Relaxed structures: Pnma BaH2(100) on Fm-3m KCl(100)

5 cells of BaH2(100) on 8 of KCl(100), with [011] along [011]; the film is strained by +0.9% and −4.4% in the plane and +1.0% along its normal. The learned potential PET-MAD placed the film on the substrate, for up to three pairs of terminations. DFT then relaxed up to 6 Å on each side of the interface, with the rest of the substrate held and the rest of the film rigid, and the same atoms of each slab alone.

The interface (60 Ba, 48 Cl, 120 H and 48 K atoms), relaxed in r2SCAN+rVV10:
276
Lattice="8.8252 0 0 0 17.6503 0 0 0 50.4" pbc="T T F"
Cl 4.41 0.002 6.507
Cl 8.823 0.002 6.507
K 2.205 2.208 6.533
K 6.618 2.208 6.533
Cl 4.41 4.414 6.507
Cl 8.823 4.414 6.507
K 2.205 6.621 6.533
K 6.618 6.621 6.533
Cl 4.41 8.827 6.507
Cl 8.823 8.827 6.507
K 2.205 11.033 6.533
K 6.618 11.033 6.533
Cl 4.41 13.239 6.507
Cl 8.823 13.239 6.507
K 2.205 15.446 6.533
K 6.618 15.446 6.533
K 0.007 0.005 9.625
K 4.42 0.005 9.625
Cl 2.209 2.209 9.625
Cl 6.621 2.209 9.625
K 0.007 4.418 9.625
K 4.42 4.418 9.625
Cl 2.209 6.622 9.625
Cl 6.621 6.622 9.625
K 0.007 8.83 9.625
K 4.42 8.83 9.625
Cl 2.209 11.035 9.625
Cl 6.621 11.035 9.625
K 0.007 13.243 9.625
K 4.42 13.243 9.625
Cl 2.209 15.447 9.625
Cl 6.621 15.447 9.625
Cl 0 0 12.749
Cl 4.413 0 12.749
K 2.206 2.206 12.749
K 6.619 2.206 12.749
Cl 0 4.413 12.749
Cl 4.413 4.413 12.749
K 2.206 6.619 12.749
K 6.619 6.619 12.749
Cl 0 8.825 12.749
Cl 4.413 8.825 12.749
K 2.206 11.031 12.749
K 6.619 11.031 12.749
Cl 0 13.238 12.749
Cl 4.413 13.238 12.749
K 2.206 15.444 12.749
K 6.619 15.444 12.749
K 0 0 15.869
K 4.413 0 15.869
Cl 2.206 2.206 15.869
Cl 6.619 2.206 15.869
K 0 4.413 15.869
K 4.413 4.413 15.869
Cl 2.206 6.619 15.869
Cl 6.619 6.619 15.869
K 0 8.825 15.869
K 4.413 8.825 15.869
Cl 2.206 11.031 15.869
Cl 6.619 11.031 15.869
K 0 13.238 15.869
K 4.413 13.238 15.869
Cl 2.206 15.444 15.869
Cl 6.619 15.444 15.869
K 6.591 6.582 18.896
K 2.201 15.418 18.939
Cl 4.413 17.631 18.944
K 2.196 2.187 19.019
K 6.635 2.202 18.967
Cl 0.031 4.434 18.998
Cl 4.377 4.389 19.042
Cl 4.41 8.825 19.02
Cl 8.801 8.807 19.044
K 2.188 11.002 18.979
K 6.606 11.007 18.998
Cl 4.421 13.197 19.021
K 6.615 15.434 19.038
Cl 0.006 17.615 18.961
K 2.218 6.617 19.058
Cl 8.792 13.196 19.058
Cl 6.479 6.588 21.854
Cl 6.816 2.071 22.021
Cl 2.204 10.851 22.029
Cl 2.19 15.482 22.004
K 4.449 17.62 22.001
K 8.702 4.521 22.092
K 4.185 13.223 22.119
K 0.118 17.616 22.062
Cl 2.229 2.232 22.17
K 4.41 8.702 22.177
K 8.763 8.767 22.206
K 0.066 13.287 22.205
Cl 6.548 15.382 22.231
K 4.436 4.267 22.251
Cl 2.125 6.622 22.807
Cl 6.455 11.114 23.049
H 2.531 13.132 24.46
H 4.195 16.863 24.495
H 7.828 6.015 24.616
H 1.06 0.346 24.662
H 5.696 2.85 24.726
H 0.42 9.576 24.674
H 8.528 14.393 24.709
H 4.865 7.769 24.754
H 3.279 4.113 24.882
Ba 1.993 15.582 25.379
Ba 3.545 1.583 25.488
Ba 6.346 15.678 25.618
Ba 7.85 1.657 25.698
Ba 5.498 5.198 25.669
Ba 0.183 12.021 25.713
Ba 1.078 5.109 25.803
Ba 2.609 8.6 25.792
Ba 7.158 8.553 25.787
Ba 4.607 12.042 25.829
H 6.808 10.96 26.321
H 5.808 0.425 26.392
H 4.209 14.505 26.358
H 7.697 4.011 26.501
H 2.409 11.004 26.497
H 0.552 7.423 26.584
H 8.562 16.712 27.044
H 1.489 2.592 27.058
H 6.85 13.364 27.097
H 3.318 6.176 27.154
H 4.868 9.555 27.195
H 3.133 17.232 27.549
H 4.945 3.112 27.609
H 1.45 13.68 27.585
H 6.698 6.634 27.717
H 8.718 10.029 27.743
H 7.705 1.707 28.291
H 4.224 12.3 28.346
H 5.965 15.846 28.267
H 0.7 5.212 28.375
H 2.418 8.731 28.383
Ba 5.486 0.601 28.985
Ba 6.447 11.18 29.042
Ba 3.755 14.734 28.971
Ba 1.079 0.598 29.105
Ba 7.285 4.136 29.056
Ba 0.227 7.644 29.11
Ba 2.026 11.177 29.075
Ba 8.151 14.746 29.127
Ba 2.878 4.128 29.155
Ba 4.596 7.676 29.192
H 3.322 1.706 29.832
H 5.087 5.236 29.832
H 6.852 8.766 29.832
H 8.617 12.296 29.832
H 1.557 15.826 29.832
H 0.55 3.086 30.563
H 2.316 6.616 30.563
H 4.081 10.146 30.563
H 5.846 13.676 30.563
H 7.611 17.206 30.563
H 5.996 2.559 31.026
H 7.761 6.089 31.026
H 0.701 9.619 31.026
H 2.466 13.149 31.026
H 4.231 16.679 31.026
H 1.458 0.414 31.755
H 3.223 3.944 31.755
H 4.988 7.474 31.755
H 6.753 11.004 31.755
H 8.518 14.534 31.755
Ba 3.677 1.512 32.43
Ba 5.442 5.042 32.43
Ba 7.207 8.572 32.43
Ba 0.147 12.102 32.43
Ba 1.912 15.632 32.43
Ba 8.089 1.511 32.562
Ba 1.029 5.041 32.562
Ba 2.794 8.571 32.562
Ba 4.559 12.101 32.562
Ba 6.324 15.631 32.562
H 5.871 0.412 33.239
H 7.636 3.942 33.239
H 0.576 7.472 33.239
H 2.341 11.002 33.239
H 4.106 14.532 33.239
H 1.583 2.559 33.966
H 3.348 6.089 33.966
H 5.114 9.619 33.966
H 6.879 13.149 33.966
H 8.644 16.679 33.966
H 4.964 3.09 34.434
H 6.729 6.62 34.434
H 8.494 10.15 34.434
H 1.434 13.68 34.434
H 3.199 17.21 34.434
H 7.735 1.705 35.163
H 0.674 5.235 35.163
H 2.439 8.765 35.163
H 4.205 12.295 35.163
H 5.969 15.825 35.163
Ba 5.518 0.608 35.838
Ba 7.282 4.138 35.838
Ba 0.222 7.668 35.838
Ba 1.987 11.198 35.838
Ba 3.752 14.728 35.838
Ba 1.105 0.608 35.97
Ba 2.87 4.138 35.97
Ba 4.635 7.668 35.97
Ba 6.4 11.198 35.97
Ba 8.165 14.728 35.97
H 3.322 1.706 36.648
H 5.087 5.236 36.648
H 6.852 8.766 36.648
H 8.617 12.296 36.648
H 1.557 15.826 36.648
H 0.55 3.086 37.379
H 2.316 6.616 37.379
H 4.081 10.146 37.379
H 5.846 13.676 37.379
H 7.611 17.206 37.379
H 5.996 2.559 37.842
H 7.761 6.089 37.842
H 0.701 9.619 37.842
H 2.466 13.149 37.842
H 4.231 16.679 37.842
H 1.458 0.414 38.571
H 3.223 3.944 38.571
H 4.988 7.474 38.571
H 6.753 11.004 38.571
H 8.518 14.534 38.571
Ba 3.67 1.522 39.28
Ba 5.435 5.052 39.28
Ba 7.2 8.582 39.28
Ba 0.14 12.112 39.28
Ba 1.905 15.642 39.28
Ba 8.101 1.517 39.374
Ba 1.04 5.047 39.374
Ba 2.805 8.577 39.374
Ba 4.571 12.107 39.374
Ba 6.336 15.637 39.374
H 5.866 0.427 40.062
H 7.631 3.957 40.062
H 0.571 7.487 40.062
H 2.336 11.017 40.062
H 4.101 14.547 40.062
H 1.584 2.563 40.797
H 3.349 6.093 40.797
H 5.114 9.623 40.797
H 6.879 13.153 40.797
H 8.644 16.683 40.797
H 4.992 3.068 41.327
H 6.757 6.598 41.327
H 8.522 10.128 41.327
H 1.462 13.658 41.327
H 3.227 17.188 41.327
H 7.668 1.73 41.924
H 0.608 5.26 41.924
H 2.373 8.79 41.924
H 4.138 12.32 41.924
H 5.903 15.85 41.924
Ba 5.538 0.59 42.637
Ba 7.303 4.12 42.637
Ba 0.243 7.65 42.637
Ba 2.008 11.18 42.637
Ba 3.773 14.71 42.637
Ba 1.04 0.637 42.936
Ba 2.805 4.167 42.936
Ba 4.57 7.697 42.936
Ba 6.335 11.227 42.936
Ba 8.1 14.757 42.936
H 3.387 1.668 43.627
H 5.152 5.198 43.627
H 6.917 8.728 43.627
H 8.682 12.258 43.627
H 1.622 15.788 43.627
H 0.55 3.086 43.885
H 2.315 6.616 43.885
H 4.08 10.146 43.885
H 5.845 13.676 43.885
H 7.611 17.206 43.885

The strained slab of Pnma BaH2(100) alone (60 Ba and 120 H atoms), relaxed in r2SCAN+rVV10:
180
Lattice="8.8252 0 0 0 17.6503 0 0 0 33.6" pbc="T T F"
H 5.988 2.562 7.114
H 7.755 6.084 7.114
H 0.695 9.629 7.115
H 2.469 13.162 7.113
H 4.219 16.686 7.117
H 4.91 7.521 7.349
H 8.437 14.581 7.346
H 1.382 0.459 7.357
H 3.146 3.989 7.355
H 6.68 11.049 7.364
Ba 3.732 1.488 8.063
Ba 5.5 5.019 8.054
Ba 7.264 8.548 8.061
Ba 0.204 12.08 8.058
Ba 1.966 15.608 8.057
Ba 8.058 1.533 8.366
Ba 1 5.064 8.368
Ba 2.764 8.594 8.367
Ba 4.531 12.123 8.368
Ba 6.291 15.653 8.365
H 5.921 0.392 9.075
H 7.685 3.924 9.073
H 0.627 7.452 9.076
H 2.392 10.984 9.075
H 4.152 14.512 9.074
H 1.542 2.582 9.677
H 3.309 6.111 9.677
H 5.074 9.639 9.677
H 6.839 13.175 9.678
H 8.603 16.697 9.674
H 4.94 3.085 10.204
H 6.706 6.618 10.205
H 8.473 10.148 10.205
H 1.409 13.677 10.203
H 3.176 17.207 10.203
H 7.722 1.696 10.942
H 0.66 5.225 10.943
H 2.425 8.756 10.944
H 4.189 12.286 10.943
H 5.955 15.818 10.944
Ba 5.487 0.606 11.63
Ba 7.252 4.136 11.63
Ba 0.192 7.667 11.63
Ba 1.956 11.198 11.63
Ba 3.722 14.727 11.63
Ba 1.093 0.599 11.726
Ba 2.858 4.129 11.728
Ba 4.622 7.659 11.729
Ba 6.388 11.189 11.725
Ba 8.152 14.72 11.729
H 3.302 1.705 12.434
H 5.067 5.235 12.434
H 6.832 8.765 12.434
H 8.597 12.295 12.434
H 1.537 15.825 12.434
H 0.53 3.085 13.165
H 2.296 6.615 13.165
H 4.061 10.145 13.165
H 5.826 13.675 13.165
H 7.591 17.205 13.165
H 5.976 2.558 13.628
H 7.741 6.088 13.628
H 0.68 9.618 13.628
H 2.446 13.148 13.628
H 4.211 16.678 13.628
H 1.438 0.413 14.357
H 3.203 3.943 14.357
H 4.968 7.473 14.357
H 6.733 11.003 14.357
H 8.498 14.533 14.357
Ba 3.657 1.511 15.032
Ba 5.422 5.041 15.032
Ba 7.187 8.571 15.032
Ba 0.127 12.101 15.032
Ba 1.892 15.631 15.032
Ba 8.069 1.51 15.164
Ba 1.009 5.04 15.164
Ba 2.774 8.57 15.164
Ba 4.539 12.101 15.164
Ba 6.304 15.631 15.164
H 5.851 0.411 15.841
H 7.616 3.941 15.841
H 0.556 7.471 15.841
H 2.321 11.002 15.841
H 4.086 14.532 15.841
H 1.563 2.558 16.569
H 3.329 6.088 16.569
H 5.093 9.618 16.569
H 6.859 13.149 16.569
H 8.624 16.678 16.569
H 4.944 3.089 17.036
H 6.709 6.619 17.036
H 8.474 10.149 17.036
H 1.414 13.679 17.036
H 3.179 17.209 17.036
H 7.715 1.704 17.765
H 0.654 5.234 17.765
H 2.42 8.764 17.765
H 4.184 12.294 17.765
H 5.949 15.825 17.765
Ba 5.497 0.607 18.44
Ba 7.263 4.137 18.44
Ba 0.202 7.667 18.44
Ba 1.968 11.197 18.44
Ba 3.732 14.727 18.44
Ba 1.085 0.607 18.573
Ba 2.85 4.137 18.573
Ba 4.615 7.667 18.573
Ba 6.38 11.197 18.573
Ba 8.145 14.727 18.573
H 3.302 1.705 19.25
H 5.067 5.235 19.25
H 6.832 8.765 19.25
H 8.597 12.295 19.25
H 1.537 15.825 19.25
H 0.53 3.085 19.981
H 2.296 6.615 19.981
H 4.061 10.145 19.981
H 5.826 13.675 19.981
H 7.591 17.205 19.981
H 5.976 2.558 20.444
H 7.741 6.088 20.444
H 0.68 9.618 20.444
H 2.446 13.148 20.444
H 4.211 16.678 20.444
H 1.438 0.413 21.173
H 3.203 3.943 21.173
H 4.968 7.473 21.173
H 6.733 11.003 21.173
H 8.498 14.533 21.173
Ba 3.65 1.521 21.882
Ba 5.415 5.051 21.882
Ba 7.18 8.581 21.882
Ba 0.12 12.111 21.882
Ba 1.885 15.642 21.882
Ba 8.081 1.516 21.976
Ba 1.02 5.046 21.976
Ba 2.785 8.576 21.976
Ba 4.551 12.106 21.976
Ba 6.316 15.636 21.976
H 5.846 0.426 22.664
H 7.611 3.956 22.664
H 0.551 7.486 22.664
H 2.316 11.016 22.664
H 4.081 14.546 22.664
H 1.564 2.562 23.399
H 3.329 6.092 23.399
H 5.094 9.622 23.399
H 6.859 13.152 23.399
H 8.624 16.683 23.399
H 4.972 3.067 23.93
H 6.737 6.597 23.93
H 8.502 10.127 23.93
H 1.442 13.657 23.93
H 3.207 17.188 23.93
H 7.648 1.729 24.526
H 0.588 5.259 24.526
H 2.353 8.789 24.526
H 4.118 12.319 24.526
H 5.883 15.849 24.526
Ba 5.518 0.589 25.239
Ba 7.283 4.119 25.239
Ba 0.223 7.649 25.239
Ba 1.988 11.18 25.239
Ba 3.753 14.71 25.239
Ba 1.02 0.636 25.538
Ba 2.785 4.166 25.538
Ba 4.55 7.696 25.538
Ba 6.315 11.226 25.538
Ba 8.08 14.756 25.538
H 3.367 1.667 26.229
H 5.132 5.197 26.229
H 6.897 8.727 26.229
H 8.662 12.257 26.229
H 1.602 15.787 26.229
H 0.53 3.085 26.487
H 2.295 6.615 26.487
H 4.061 10.145 26.487
H 5.825 13.676 26.487
H 7.59 17.206 26.487
